Relaxed point defects in CaGa2O4 (Cmcm)

Each is one defect in a periodic cell, named by the atoms that it adds and removes. Nearby atoms may have rearranged, and its site needn't be the most stable one. Unless it was free, the lattice is the bulk crystal's, which may come from another functional.

One O vacancy (Ca14Ga28O55, charge +2), relaxed in r2SCAN:
97
Lattice="0 0 -9.7785 0 9.8252 0 10.5594 4.9126 0" pbc="T T T"
O 6.04 4.909 -9.764
O 4.522 9.822 -9.763
Ga 0.002 1.343 -9.154
Ga 1.512 6.249 -9.099
Ga 4.535 6.269 -9.082
Ga 7.542 6.268 -9.075
Ga 3.02 11.179 -9.075
Ga 6.025 11.181 -9.081
Ga 9.049 11.158 -9.099
O 0.001 7.536 -8.752
O 1.484 2.637 -8.744
O 4.523 2.653 -8.731
O 3.02 7.55 -8.743
O 9.079 7.549 -8.745
O 6.039 7.565 -8.731
O 7.542 12.46 -8.742
O 0.001 0.572 -7.435
Ca 1.521 8.741 -7.399
Ca 9.04 13.653 -7.401
Ca 0.001 3.843 -7.325
Ca 3.019 3.837 -7.346
Ca 6.042 3.866 -7.344
O 1.504 5.53 -7.332
O 4.518 5.536 -7.333
O 7.576 5.569 -7.301
Ca 7.543 8.749 -7.347
Ca 4.52 8.779 -7.345
O 6.043 10.449 -7.334
O 9.056 10.442 -7.331
O 2.985 10.482 -7.302
O 4.515 2.659 -5.918
O 3.011 7.596 -5.936
O 6.043 7.572 -5.918
O 7.547 12.511 -5.935
O 10.557 12.509 -5.943
O 1.38 2.601 -5.768
O 9.173 7.521 -5.774
Ga -0.001 1.217 -5.73
Ga 1.504 6.33 -5.627
Ga 4.533 6.279 -5.605
Ga 6.022 11.189 -5.604
Ga 9.049 11.241 -5.627
Ga 7.535 6.257 -5.541
Ga 3.023 11.163 -5.539
O 0 4.869 -4.851
O 3.03 4.93 -4.924
O 6.064 4.909 -4.876
O 4.503 9.825 -4.88
O 7.53 9.847 -4.924
O 9.157 4.998 -4.833
O 1.43 9.898 -4.839
Ga 1.681 3.732 -4.253
Ga 8.877 8.645 -4.253
Ga 7.524 3.526 -4.18
Ga 4.583 3.55 -4.182
Ga 3.022 8.448 -4.185
Ga 5.967 8.464 -4.182
Ga 10.553 13.388 -4.176
O 4.511 7.147 -3.856
O 1.503 7.173 -3.865
O 6.042 12.058 -3.854
O 9.05 12.086 -3.864
O 3.015 2.284 -3.836
O 7.542 7.197 -3.838
O 1.482 4.239 -2.484
O 7.524 4.265 -2.451
Ca 0 5.967 -2.457
O 3.036 9.179 -2.45
O 9.079 9.151 -2.484
Ca 1.566 1.019 -2.4
O 4.517 4.283 -2.446
Ca 8.992 5.933 -2.403
Ca 3.013 5.979 -2.418
Ca 6.02 5.978 -2.433
O 0 9.216 -2.436
O 6.041 9.194 -2.446
Ca 4.538 10.889 -2.431
Ca 7.544 10.887 -2.415
O 0.001 2.252 -1.132
O 1.508 7.165 -1.053
O 9.051 12.076 -1.053
O 3.017 2.259 -1.034
O 4.529 7.17 -1.039
O 7.545 7.173 -1.034
O 6.029 12.082 -1.039
Ga 7.536 3.544 -0.691
Ga 1.515 3.554 -0.7
Ga 4.526 3.556 -0.69
Ga 3.023 8.46 -0.691
Ga 6.034 8.467 -0.69
Ga 9.05 8.467 -0.699
Ga 10.558 13.359 -0.703
O 0.002 4.888 -0.029
O 2.997 4.9 -0.01
O 9.039 4.908 -0.028
O 1.52 9.822 -0.028
O 7.564 9.813 -0.011

One O vacancy (Ca14Ga28O55, charge +1, atomic moments summing to 0.5 μB), loosely relaxed in r2SCAN:
97
Lattice="0 0 -9.7785 0 9.8252 0 10.5594 4.9126 0" pbc="T T T"
Ga 0.002 1.339 -9.117
Ga 1.51 6.259 -9.099
Ga 4.531 6.263 -9.09
Ga 7.544 6.264 -9.091
Ga 3.018 11.172 -9.09
Ga 6.03 11.175 -9.089
Ga 9.05 11.168 -9.098
O 1.496 2.638 -8.751
O 0 7.55 -8.753
O 9.067 7.552 -8.752
O 4.524 2.647 -8.743
O 3.019 7.556 -8.748
O 6.038 7.56 -8.742
O 7.543 12.466 -8.748
O 0.001 0.611 -7.365
Ca 1.511 8.755 -7.375
Ca 9.049 13.669 -7.374
Ca 0.002 3.839 -7.345
Ca 3.017 3.835 -7.35
Ca 6.039 3.851 -7.349
O 1.507 5.532 -7.344
O 4.519 5.533 -7.339
O 7.554 5.551 -7.329
Ca 7.545 8.748 -7.349
Ca 4.524 8.764 -7.348
O 6.043 10.444 -7.339
O 9.054 10.443 -7.344
O 3.007 10.461 -7.328
O 1.456 2.63 -5.876
O 4.525 2.651 -5.933
O 9.105 7.542 -5.876
O 0 7.585 -5.946
O 3.013 7.573 -5.94
O 6.036 7.565 -5.933
O 7.546 12.486 -5.941
Ga 0.001 1.3 -5.623
Ga 1.501 6.294 -5.616
Ga 4.527 6.268 -5.6
Ga 7.53 6.252 -5.573
Ga 3.026 11.164 -5.573
Ga 6.03 11.179 -5.6
Ga 9.055 11.208 -5.617
O 0.002 4.902 -4.894
O 3.01 4.905 -4.906
O 6.038 4.907 -4.892
O 9.074 4.936 -4.869
O 4.527 9.82 -4.893
O 7.555 9.82 -4.908
O 1.488 9.853 -4.868
Ga 4.56 3.55 -4.196
Ga 7.539 3.537 -4.195
Ga 1.603 3.646 -4.24
Ga 3.017 8.453 -4.195
Ga 5.998 8.464 -4.197
Ga 8.958 8.558 -4.241
Ga 10.555 13.379 -4.194
O 3.024 2.262 -3.854
O 1.504 7.168 -3.864
O 4.514 7.156 -3.859
O 7.536 7.176 -3.855
O 6.043 12.066 -3.858
O 9.053 12.079 -3.863
Ca 1.533 1.047 -2.451
O 1.495 4.257 -2.472
O 4.522 4.279 -2.453
O 7.536 4.275 -2.453
Ca 0 5.967 -2.458
O -0.001 9.207 -2.452
O 3.023 9.189 -2.452
O 6.038 9.191 -2.452
O 9.067 9.168 -2.472
Ca 3.014 5.973 -2.437
Ca 6.025 5.974 -2.445
Ca 9.025 5.96 -2.449
Ca 4.534 10.886 -2.445
Ca 7.546 10.884 -2.437
O 0.001 2.248 -1.101
O 1.507 7.166 -1.056
O 9.052 12.077 -1.055
O 3.016 2.253 -1.048
O 4.526 7.168 -1.047
O 7.546 7.168 -1.048
O 6.032 12.079 -1.047
Ga 1.51 3.548 -0.705
Ga 7.539 3.547 -0.7
Ga 4.526 3.553 -0.699
Ga 3.02 8.462 -0.7
Ga 6.036 8.465 -0.699
Ga 9.055 8.464 -0.705
Ga 10.558 13.371 -0.708
O 0.002 4.895 -0.023
O 3.007 4.902 -0.015
O 6.035 4.908 0
O 9.047 4.908 -0.019
O 1.51 9.821 -0.019
O 4.526 9.82 0.001
O 7.553 9.814 -0.015
